Relaxed structures from a DFT study of C2H2 adsorbed on Sc/Si-terminated ScSi(010) (axes c < a < b)

They can include metastable forms and reference structures, such as a clean host or a free molecule. Learned potentials proposed many of the starting structures, and made any amorphous part.

A slab (C2H2Sc32Si32), relaxed in rev-vdW-DF2 with the first 32 atoms held:
68
Lattice="10.8048 0 0 -0.896 10.7675 0 0 0 22.5" pbc="T T F"
Sc 0.619 0.673 6
Sc 6.022 0.673 6
Sc 3.096 3.365 6
Sc 8.499 3.365 6
Sc 0.171 6.057 6
Sc 5.574 6.057 6
Sc 2.648 8.749 6
Sc 8.051 8.749 6
Si 3.321 0.673 6.562
Si 8.723 0.673 6.562
Si 0.395 3.365 6.562
Si 5.798 3.365 6.562
Si 2.873 6.057 6.562
Si 8.275 6.057 6.562
Si -0.053 8.749 6.562
Si 5.35 8.749 6.562
Si 4.559 2.019 8.182
Si 9.961 2.019 8.182
Si 1.634 4.711 8.182
Si 7.036 4.711 8.182
Si 4.111 7.403 8.182
Si 9.514 7.403 8.182
Si 1.186 10.095 8.182
Si 6.588 10.095 8.182
Sc 1.858 2.019 8.744
Sc 7.26 2.019 8.744
Sc 4.335 4.711 8.744
Sc 9.738 4.711 8.744
Sc 1.41 7.403 8.744
Sc 6.812 7.403 8.744
Sc 3.887 10.095 8.744
Sc 9.289 10.095 8.744
Sc 4.563 2.037 10.927
Sc 9.958 2.001 10.928
Sc 7.019 4.705 10.928
Sc 6.606 10.1 10.927
Sc 1.614 4.717 10.964
Sc 4.103 7.422 10.964
Sc 9.521 7.384 10.964
Sc 1.206 10.088 10.964
Si 9.704 4.675 11.438
Si 3.92 10.131 11.439
Si 1.858 2.019 11.498
Si 7.26 2.019 11.5
Si 4.326 4.719 11.516
Si 1.41 7.403 11.53
Si 6.812 7.403 11.498
Si 9.298 10.086 11.516
Si 6.025 0.676 13.135
Si 8.496 3.362 13.135
Si 0.623 0.679 13.164
Si 3.093 3.359 13.164
Si 0.143 6.026 13.218
Si 5.579 6.061 13.164
Si 8.045 8.745 13.164
Si 2.676 8.779 13.221
Sc 3.332 0.67 13.568
Sc 8.722 0.674 13.577
Sc 0.384 3.367 13.568
Sc 5.799 3.364 13.577
Sc 8.278 6.046 13.568
Sc 2.838 6.088 13.639
Sc -0.019 8.717 13.639
Sc 5.346 8.759 13.568
C 0.917 6.867 14.775
C 1.9 7.935 14.776
H 0.544 6.461 15.726
H 2.273 8.34 15.727

A slab (C2H2Sc32Si32), relaxed in rev-vdW-DF2 with the first 32 atoms held:
68
Lattice="10.8048 0 0 -0.896 10.7675 0 0 0 22.5" pbc="T T F"
Sc 0.619 0.673 6
Sc 6.022 0.673 6
Sc 3.096 3.365 6
Sc 8.499 3.365 6
Sc 0.171 6.057 6
Sc 5.574 6.057 6
Sc 2.648 8.749 6
Sc 8.051 8.749 6
Si 3.321 0.673 6.562
Si 8.723 0.673 6.562
Si 0.395 3.365 6.562
Si 5.798 3.365 6.562
Si 2.873 6.057 6.562
Si 8.275 6.057 6.562
Si -0.053 8.749 6.562
Si 5.35 8.749 6.562
Si 4.559 2.019 8.182
Si 9.961 2.019 8.182
Si 1.634 4.711 8.182
Si 7.036 4.711 8.182
Si 4.111 7.403 8.182
Si 9.514 7.403 8.182
Si 1.186 10.095 8.182
Si 6.588 10.095 8.182
Sc 1.858 2.019 8.744
Sc 7.26 2.019 8.744
Sc 4.335 4.711 8.744
Sc 9.738 4.711 8.744
Sc 1.41 7.403 8.744
Sc 6.812 7.403 8.744
Sc 3.887 10.095 8.744
Sc 9.289 10.095 8.744
Sc 4.559 2.02 10.931
Sc 9.961 2.019 10.934
Sc 1.627 4.702 10.924
Sc 7.038 4.71 10.92
Sc 9.513 7.403 10.931
Sc 1.186 10.095 10.922
Sc 6.596 10.102 10.924
Sc 4.111 7.403 10.958
Si 1.857 2.016 11.479
Si 7.261 2.021 11.479
Si 4.33 4.73 11.538
Si 9.736 4.71 11.479
Si 1.427 7.396 11.536
Si 6.793 7.406 11.538
Si 3.895 10.078 11.536
Si 9.292 10.096 11.479
Si 0.624 0.669 13.144
Si 6.03 0.699 13.141
Si 3.087 3.34 13.139
Si 8.494 3.369 13.142
Si 0.146 6.046 13.141
Si 8.075 8.76 13.139
Si 5.537 6.09 13.318
Si 2.684 8.717 13.302
Sc 3.319 0.672 13.567
Sc 8.723 0.673 13.56
Sc 0.395 3.365 13.56
Sc 5.8 3.369 13.567
Sc 2.845 6.029 13.613
Sc 8.271 6.054 13.567
Sc -0.052 8.751 13.567
Sc 5.376 8.779 13.614
C 4.64 6.917 14.802
C 3.569 7.902 14.797
H 5.018 6.571 15.773
H 3.186 8.252 15.765

A slab (C2H2Sc32Si32), relaxed in rev-vdW-DF2 with the first 32 atoms held:
68
Lattice="10.8048 0 0 -0.896 10.7675 0 0 0 22.5" pbc="T T F"
Sc 0.619 0.673 6
Sc 6.022 0.673 6
Sc 3.096 3.365 6
Sc 8.499 3.365 6
Sc 0.171 6.057 6
Sc 5.574 6.057 6
Sc 2.648 8.749 6
Sc 8.051 8.749 6
Si 3.321 0.673 6.562
Si 8.723 0.673 6.562
Si 0.395 3.365 6.562
Si 5.798 3.365 6.562
Si 2.873 6.057 6.562
Si 8.275 6.057 6.562
Si -0.053 8.749 6.562
Si 5.35 8.749 6.562
Si 4.559 2.019 8.182
Si 9.961 2.019 8.182
Si 1.634 4.711 8.182
Si 7.036 4.711 8.182
Si 4.111 7.403 8.182
Si 9.514 7.403 8.182
Si 1.186 10.095 8.182
Si 6.588 10.095 8.182
Sc 1.858 2.019 8.744
Sc 7.26 2.019 8.744
Sc 4.335 4.711 8.744
Sc 9.738 4.711 8.744
Sc 1.41 7.403 8.744
Sc 6.812 7.403 8.744
Sc 3.887 10.095 8.744
Sc 9.289 10.095 8.744
Sc 9.94 2.046 10.909
Sc 1.643 4.746 10.94
Sc 7.052 4.699 10.948
Sc 4.121 7.4 10.941
Sc 1.191 10.093 10.945
Sc 6.562 10.09 10.944
Sc 4.59 2.015 10.953
Sc 9.535 7.392 10.959
Si 9.239 10.058 11.414
Si 7.269 2.007 11.528
Si 1.914 2.093 11.453
Si 4.35 4.706 11.496
Si 9.753 4.722 11.514
Si 1.415 7.411 11.514
Si 6.829 7.398 11.503
Si 3.889 10.099 11.526
Si 0.558 0.731 12.798
Si 2.679 8.718 13.122
Si 6.025 0.666 13.205
Si 3.112 3.354 13.174
Si 8.513 3.364 13.176
Si 5.592 6.048 13.166
Si 0.186 6.085 13.193
Si 8.059 8.737 13.153
Sc 8.83 0.656 13.605
Sc 0.407 3.343 13.584
Sc 5.801 3.364 13.601
Sc 2.898 6.042 13.582
Sc 8.293 6.06 13.595
Sc 5.368 8.739 13.588
Sc 3.191 0.594 13.728
Sc -0.005 8.943 13.687
C 0.308 0.396 14.667
C 0.653 10.743 15.203
H 10.221 0.58 15.34
H 0.671 10.483 16.279
